Relaxed point defects in CaPt2AlSi (P4/nmm)

Each is one defect in a periodic cell, named by the atoms that it adds and removes. Nearby atoms may have rearranged, and its site needn't be the most stable one. Unless it was free, the lattice is the bulk crystal's, which may come from another functional.

One Al vacancy (Al9Ca10Pt20Si10), relaxed in r2SCAN:
49
Lattice="-4.1465 -8.293 0 -8.293 4.1465 0 8.293 4.1465 -10.4175" pbc="T T T"
Pt 3.122 -3.117 -10.407
Pt 3.085 1.026 -10.416
Pt 5.187 3.107 -10.411
Pt -1.04 5.181 -10.41
Pt 3.117 5.193 -10.412
Si -1.033 -1.019 -9.108
Si 3.11 -1.04 -9.091
Si -1.036 3.101 -9.104
Si 3.108 3.104 -9.095
Si -1.03 7.254 -9.085
Ca 1.029 -3.107 -7.865
Ca 5.191 1.029 -7.862
Ca 1.035 5.182 -7.867
Ca -3.074 1.034 -7.819
Ca 0.995 1.04 -7.82
Pt -5.168 -1.057 -6.678
Pt -1.027 -1.098 -6.716
Pt 3.115 -1.038 -6.692
Pt 3.1 3.129 -6.688
Pt -1.04 3.162 -6.711
Al -5.187 -3.118 -5.185
Al -1.037 -3.105 -5.186
Al -7.258 -1.034 -5.209
Al -3.073 -1.018 -5.208
Al 1.017 -1.007 -5.216
Al -5.177 1.034 -5.228
Al 3.1 1.041 -5.232
Al -3.086 3.073 -5.208
Al 1.006 3.095 -5.211
Pt -7.278 -3.12 -3.742
Pt -3.114 -3.109 -3.718
Pt -3.166 1.027 -3.703
Pt 1.079 1.042 -3.72
Pt -7.243 1.052 -3.729
Ca -5.187 -5.219 -2.594
Ca -9.336 -1.043 -2.559
Ca -5.179 -1.028 -2.552
Ca -1.036 -1.002 -2.594
Ca -5.184 3.112 -2.56
Si -3.126 -7.25 -1.331
Si -7.266 -3.111 -1.339
Si -3.122 -3.106 -1.314
Si -7.257 1.04 -1.323
Si -3.094 1.033 -1.31
Pt -7.251 -5.183 -0.005
Pt -3.115 -5.173 0
Pt -9.347 -3.103 -0.021
Pt -7.253 -1.036 -0.009
Pt -7.254 3.114 -0.007
